Relaxed structures from a DFT study of Sc on Hf's site in HfO2 (Pca21)

They can include metastable forms and reference structures, such as a clean host or a free molecule. Learned potentials proposed many of the starting structures, and made any amorphous part.

A periodic cell (Hf103O208Sc, charge -1), relaxed in r2SCAN:
312
Lattice="-5.2462 -15.0904 0 0 5.0301 -15.1764 15.7386 0 5.0588" pbc="T T T"
O -3.847 -10.258 -13.915
O -1.219 -4.836 -13.911
O 1.407 -0.202 -13.907
O -1.218 0.192 -13.914
O 0.694 -7.898 -13.353
O -1.928 -7.193 -13.351
O 0.697 -2.87 -13.352
O 0.701 2.162 -13.352
O -1.925 -2.165 -13.35
O 3.319 2.869 -13.35
Hf -0.17 -1.169 -12.65
Hf -2.805 -8.891 -12.65
Hf 2.451 -8.889 -12.645
Hf -0.173 -6.203 -12.647
Hf -2.796 -3.858 -12.647
Hf 2.453 -3.86 -12.646
Hf 5.075 -1.17 -12.646
Hf 2.448 1.173 -12.649
Hf 5.072 3.859 -12.647
O -4.029 -10.257 -11.381
O 1.209 -10.254 -11.382
O -1.409 -9.863 -11.382
O 3.823 -9.866 -11.381
O 1.216 -5.226 -11.382
O 6.461 -5.22 -11.379
O -1.407 -4.834 -11.382
O 3.839 -4.832 -11.379
O 1.219 -0.197 -11.38
O 6.463 -0.195 -11.382
O 3.841 0.197 -11.382
O 9.089 0.198 -11.384
O -3.322 -7.899 -10.82
O 1.92 -7.896 -10.822
O 7.171 -7.885 -10.819
O -0.7 -7.19 -10.822
O 4.545 -7.194 -10.824
O 1.926 -2.867 -10.824
O 7.17 -2.863 -10.821
O -0.697 -2.162 -10.824
O 4.547 -2.16 -10.823
O 9.792 -2.165 -10.823
O 12.4 2.148 -10.837
O 1.929 2.159 -10.819
O 7.166 2.163 -10.824
O 4.547 2.87 -10.821
O 9.785 2.874 -10.819
Hf -2.459 -11.229 -10.12
Hf 0.165 -8.888 -10.117
Hf 5.425 -8.903 -10.117
Hf 10.64 -8.911 -10.123
Hf -2.456 -6.202 -10.118
Hf 2.796 -6.204 -10.116
Hf 8.04 -6.204 -10.109
Hf 0.169 -3.858 -10.118
Hf 5.416 -3.856 -10.115
Hf 10.661 -3.859 -10.115
Hf 2.792 -1.17 -10.118
Hf 8.044 -1.165 -10.117
Hf 13.282 -1.172 -10.117
Hf 0.17 1.174 -10.117
Hf 5.414 1.172 -10.118
Hf 10.683 1.188 -10.12
Sc 13.29 3.847 -10.094
Hf 8.034 3.86 -10.117
O 1.394 -10.256 -8.852
O 6.62 -10.25 -8.85
O -1.225 -9.862 -8.852
O 4.009 -9.855 -8.856
O 1.404 -5.225 -8.852
O 6.651 -5.218 -8.85
O 11.897 -5.226 -8.851
O -1.219 -4.834 -8.853
O 4.028 -4.833 -8.851
O 1.405 -0.195 -8.852
O 6.649 -0.193 -8.853
O 11.897 -0.198 -8.851
O 4.026 0.197 -8.852
O 9.27 0.198 -8.853
O -3.845 -10.257 -8.849
O 9.273 -9.846 -8.835
O 9.275 -4.829 -8.846
O 0.694 -7.897 -8.293
O 5.945 -7.888 -8.293
O 11.189 -7.896 -8.288
O -1.928 -7.192 -8.293
O 3.316 -7.187 -8.288
O 8.56 -7.187 -8.283
O 0.698 -2.867 -8.297
O 5.942 -2.865 -8.291
O 11.189 -2.866 -8.293
O 3.32 -2.162 -8.294
O 8.566 -2.16 -8.293
O 0.695 2.16 -8.286
O 5.942 2.163 -8.293
O 11.182 2.155 -8.28
O 3.318 2.869 -8.292
O 8.564 2.874 -8.292
O 13.825 2.862 -8.238
Hf -0.174 -11.231 -7.589
Hf 5.085 -11.22 -7.604
Hf -2.797 -8.886 -7.585
Hf 2.451 -8.889 -7.59
Hf 7.697 -8.912 -7.61
Hf -0.173 -6.2 -7.586
Hf 5.078 -6.203 -7.587
Hf 10.318 -6.209 -7.587
Hf 2.452 -3.859 -7.587
Hf 7.701 -3.857 -7.586
Hf -0.172 -1.171 -7.592
Hf 5.075 -1.17 -7.587
Hf 10.324 -1.164 -7.592
Hf 2.451 1.173 -7.586
Hf 7.703 1.175 -7.591
Hf 12.949 1.183 -7.589
Hf 15.546 3.859 -7.596
O -4.029 -10.255 -6.32
O 1.22 -10.256 -6.324
O 6.47 -10.262 -6.319
O -1.406 -9.866 -6.322
O 3.847 -9.859 -6.326
O 9.086 -9.86 -6.312
O 1.215 -5.224 -6.321
O 6.463 -5.224 -6.321
O 11.709 -5.226 -6.322
O -1.409 -4.835 -6.323
O 3.839 -4.832 -6.32
O 9.084 -4.834 -6.319
O 1.218 -0.197 -6.323
O 6.465 -0.194 -6.323
O 11.709 -0.2 -6.319
O 3.841 0.196 -6.321
O 9.088 0.198 -6.323
O 14.338 0.198 -6.325
O -3.319 -12.928 -5.763
O -0.696 -12.222 -5.763
O -3.32 -7.897 -5.76
O 1.927 -7.898 -5.763
O 7.172 -7.901 -5.763
O -0.698 -7.194 -5.765
O 4.551 -7.19 -5.76
O 9.799 -7.189 -5.755
O 1.928 -2.866 -5.766
O 7.171 -2.866 -5.762
O 12.418 -2.869 -5.763
O -0.697 -2.166 -5.778
O 4.55 -2.161 -5.763
O 9.794 -2.163 -5.766
O 7.175 2.163 -5.763
O 9.8 2.872 -5.762
O 12.425 2.153 -5.746
O 15.052 2.878 -5.738
Hf -2.453 -11.233 -5.055
Hf 2.801 -11.231 -5.063
Hf 8.043 -11.233 -5.057
Hf 0.171 -8.888 -5.057
Hf 5.424 -8.888 -5.061
Hf 10.66 -8.894 -5.059
Hf 2.794 -6.201 -5.057
Hf 8.038 -6.209 -5.059
Hf 0.169 -3.855 -5.052
Hf 5.416 -3.858 -5.058
Hf 10.66 -3.859 -5.06
Hf 2.791 -1.171 -5.054
Hf 8.042 -1.171 -5.06
Hf 13.285 -1.169 -5.064
Hf 0.17 1.166 -5.053
Hf 5.418 1.172 -5.058
Hf 10.664 1.175 -5.061
Hf -2.453 -6.197 -5.05
O -3.839 -10.256 -3.791
O 1.407 -10.258 -3.794
O 6.652 -10.257 -3.79
O -1.216 -9.867 -3.793
O 4.029 -9.864 -3.794
O 9.273 -9.862 -3.785
O 1.409 -5.228 -3.792
O 6.652 -5.227 -3.793
O 11.896 -5.226 -3.792
O -1.209 -4.842 -3.794
O 4.03 -4.835 -3.792
O 9.274 -4.835 -3.791
O 1.408 -0.19 -3.794
O 6.654 -0.196 -3.794
O 11.896 -0.198 -3.794
O 4.032 0.195 -3.793
O 9.275 0.196 -3.794
O 14.518 0.197 -3.797
O -4.549 -12.928 -3.233
O 0.698 -12.93 -3.233
O -1.925 -12.225 -3.235
O 3.32 -12.222 -3.235
O 8.564 -12.22 -3.225
O 0.698 -7.9 -3.235
O 5.944 -7.899 -3.232
O 11.188 -7.899 -3.231
O -1.925 -7.198 -3.235
O 3.32 -7.193 -3.233
O 8.564 -7.193 -3.23
O 0.705 -2.864 -3.24
O 5.945 -2.869 -3.234
O 11.187 -2.868 -3.237
O 3.324 -2.162 -3.234
O 8.566 -2.163 -3.237
O 13.812 -2.163 -3.24
O 11.186 2.161 -3.232
Hf -2.796 -13.921 -2.525
Hf -0.171 -11.234 -2.528
Hf 5.076 -11.231 -2.528
Hf 10.319 -11.234 -2.523
Hf -2.794 -8.89 -2.525
Hf 2.452 -8.89 -2.53
Hf 7.699 -8.891 -2.524
Hf -0.172 -6.201 -2.526
Hf 5.076 -6.203 -2.528
Hf 10.321 -6.202 -2.527
Hf 2.449 -3.856 -2.527
Hf 7.7 -3.86 -2.529
Hf 12.944 -3.857 -2.529
Hf -0.19 -1.173 -2.507
Hf 5.078 -1.171 -2.529
Hf 10.322 -1.171 -2.529
Hf 7.702 1.171 -2.528
Hf 12.943 1.171 -2.532
O 1.218 -10.257 -1.264
O 6.462 -10.256 -1.26
O -1.407 -9.871 -1.264
O 3.84 -9.864 -1.263
O 9.085 -9.867 -1.255
O 1.215 -5.224 -1.263
O 6.464 -5.226 -1.264
O 11.709 -5.227 -1.262
O -1.409 -4.85 -1.266
O 3.843 -4.836 -1.264
O 9.086 -4.836 -1.263
O 1.234 -0.207 -1.264
O 6.467 -0.196 -1.264
O 11.71 -0.194 -1.268
O 3.848 0.196 -1.265
O 9.088 0.195 -1.263
O 14.335 0.197 -1.271
O -3.324 -12.932 -0.707
O 1.925 -12.928 -0.705
O 7.174 -12.927 -0.71
O -0.698 -12.225 -0.704
O 4.547 -12.224 -0.707
O 9.798 -12.223 -0.698
O 1.926 -7.898 -0.706
O 7.171 -7.897 -0.703
O -0.699 -7.201 -0.706
O 4.549 -7.193 -0.704
O 9.795 -7.194 -0.703
O 1.939 -2.876 -0.699
O 7.173 -2.868 -0.706
O 12.415 -2.865 -0.715
O -0.69 -2.183 -0.733
O 4.553 -2.161 -0.705
O 9.794 -2.164 -0.709
Hf 0.17 -13.921 0
Hf 5.422 -13.917 0.005
Hf -2.46 -11.24 0.001
Hf 2.795 -11.233 0.002
Hf 8.04 -11.239 0.013
Hf 0.169 -8.891 0.001
Hf 5.417 -8.889 0.004
Hf 10.663 -8.89 0.006
Hf 2.79 -6.199 0
Hf 8.04 -6.202 0.002
Hf 5.416 -3.858 0
Hf 10.666 -3.856 0.004
Hf 0.159 -3.843 -0.002
Hf 2.791 -1.171 -0.001
Hf 8.043 -1.173 0.003
Hf 13.288 -1.17 -0.005
O -1.222 -14.894 1.265
O 1.406 -10.258 1.266
O 6.655 -10.25 1.269
O 4.03 -9.868 1.268
O 9.277 -9.866 1.273
O 6.651 -5.224 1.265
O 11.899 -5.219 1.271
O 4.027 -4.834 1.265
O 9.273 -4.835 1.264
O 6.649 -0.195 1.265
O 11.9 -0.198 1.256
O 9.276 0.197 1.267
O 14.517 0.189 1.255
O 5.947 -12.919 1.812
O 3.317 -12.223 1.825
O 8.565 -12.226 1.833
O 5.943 -7.895 1.825
O 11.19 -7.897 1.826
O 3.321 -7.195 1.823
O 8.565 -7.193 1.823
O 5.939 -2.868 1.824
O 11.182 -2.863 1.817
O 8.56 -2.161 1.823
O 13.815 -2.171 1.8
Hf 5.079 -11.239 2.535
Hf 10.317 -11.239 2.539
Hf 7.7 -8.887 2.535
Hf 10.323 -6.198 2.531
Hf 7.7 -3.856 2.53
Hf 10.33 -1.163 2.539
Hf 7.704 -13.941 2.551
Hf 12.938 -3.836 2.558
O 11.709 -10.256 3.796
O 9.084 -9.862 3.8
O 11.707 -5.246 3.799
O 11.679 -0.154 3.767
O 14.366 0.224 3.783
O 9.802 -12.21 4.371
O 12.419 -7.905 4.358
